Relaxed crystal structures

Ca2GaIrO6 (P21/c), relaxed in r2SCAN:
{"group": "P2_1/c", "cell": {"a": 5.357, "b": 5.471, "c": 9.361, "beta": 125.3}, "sites": [["Ca", "4e", 0.2594, 0.053, 0.7476], ["Ga", "2a", 0, 0, 0], ["Ir", "2d", 0.5, 0, 0.5], ["O", "4e", 0.1578, 0.0233, 0.247], ["O", "4e", 0.2499, 0.7073, 0.0491], ["O", "4e", 0.3483, 0.21, 0.0432]]}
